Relaxed structures: Ta2WTe6

In Ta2WTe6, a fraction x of the Te atoms was replaced by S. Every composition used one cell of 9 atoms with 6 of these sites, and the atoms and the lattice relaxed.

Ta2WTe6 (C2/m), unstable to distortion according to a learned potential, relaxed in rev-vdW-DF2 (VASP):
{"group": "C2/m", "cell": {"a": 14.855, "b": 3.648, "c": 9.433, "beta": 112.9}, "sites": [["Ta", "4i", 0.1341, 0.5, 0.2858], ["Te", "4i", 0.0019, 0, 0.3056], ["Te", "4i", 0.146, 0.5, 0.0116], ["Te", "4i", 0.2066, 0.5, 0.6213], ["W", "2a", 0, 0, 0]]}

Ta2WTe4S2 (Cm), unstable to distortion according to a learned potential, relaxed in rev-vdW-DF2 (VASP):
{"group": "Cm", "cell": {"a": 14.551, "b": 3.516, "c": 9.466, "beta": 116.61}, "sites": [["S", "2a", 0.124, 0.5, 0.0412], ["S", "2a", 0.2279, 0.5, 0.6013], ["Ta", "2a", 0.1387, 0.5, 0.2977], ["Ta", "2a", 0.3634, 0, 0.7026], ["Te", "2a", 0.0151, 0, 0.7177], ["Te", "2a", 0.3064, 0, 0.3677], ["Te", "2a", 0.3331, 0, 0.9628], ["Te", "2a", 0.4992, 0.5, 0.309], ["W", "2a", 0.4921, 0.5, 0.0001]]}

Ta2WTe3S3 (Cm), relaxed in rev-vdW-DF2 (VASP):
{"group": "Cm", "cell": {"a": 13.964, "b": 3.471, "c": 9.288, "beta": 115.38}, "sites": [["S", "2a", 0.0145, 0, 0.2935], ["S", "2a", 0.1275, 0.5, 0.0383], ["S", "2a", 0.2168, 0.5, 0.6023], ["Ta", "2a", 0.134, 0.5, 0.2942], ["Ta", "2a", 0.3577, 0, 0.7052], ["Te", "2a", 0.0138, 0, 0.7137], ["Te", "2a", 0.3132, 0, 0.3703], ["Te", "2a", 0.3291, 0, 0.975], ["W", "2a", 0.4934, 0.5, 0.0074]]}

Ta2WTeS5 (Cm), unstable to distortion according to a learned potential, relaxed in r2SCAN+D3(BJ) (VASP):
{"group": "Cm", "cell": {"a": 13.68, "b": 3.365, "c": 8.81, "beta": 112.82}, "sites": [["S", "2a", 0.0154, 0, 0.2986], ["S", "2a", 0.1286, 0.5, 0.0229], ["S", "2a", 0.2121, 0.5, 0.6143], ["S", "2a", 0.356, 0, 0.9807], ["S", "2a", 0.4846, 0.5, 0.7145], ["Ta", "2a", 0.1372, 0.5, 0.2938], ["Ta", "2a", 0.3576, 0, 0.7131], ["Te", "2a", 0.3169, 0, 0.3614], ["W", "2a", 0.4914, 0.5, 0.0008]]}

Ta2WTeS5 (Cm), unstable to distortion according to a learned potential, relaxed in rev-vdW-DF2 (VASP):
{"group": "Cm", "cell": {"a": 13.653, "b": 3.355, "c": 8.757, "beta": 112.37}, "sites": [["S", "2a", 0.0131, 0, 0.3013], ["S", "2a", 0.1299, 0.5, 0.0196], ["S", "2a", 0.212, 0.5, 0.6145], ["S", "2a", 0.3553, 0, 0.9837], ["S", "2a", 0.4863, 0.5, 0.7122], ["Ta", "2a", 0.136, 0.5, 0.2926], ["Ta", "2a", 0.3583, 0, 0.7138], ["Te", "2a", 0.3168, 0, 0.3601], ["W", "2a", 0.4922, 0.5, 0.0023]]}

Ta2WS6 (C2/m), unstable to distortion according to a learned potential, relaxed in r2SCAN+D3(BJ) (VASP):
{"group": "C2/m", "cell": {"a": 13.0, "b": 3.352, "c": 8.356, "beta": 110.51}, "sites": [["S", "4i", 0.0156, 0, 0.3057], ["S", "4i", 0.141, 0.5, 0.0155], ["S", "4i", 0.2022, 0.5, 0.6314], ["Ta", "4i", 0.1485, 0.5, 0.3022], ["W", "2a", 0, 0, 0]]}

Ta2WS6 (C2/m), unstable to distortion according to a learned potential, relaxed in rev-vdW-DF2 (VASP):
{"group": "C2/m", "cell": {"a": 13.005, "b": 3.328, "c": 8.331, "beta": 110.48}, "sites": [["S", "4i", 0.0131, 0, 0.3067], ["S", "4i", 0.1427, 0.5, 0.0141], ["S", "4i", 0.2007, 0.5, 0.6324], ["Ta", "4i", 0.1485, 0.5, 0.303], ["W", "2a", 0, 0, 0]]}
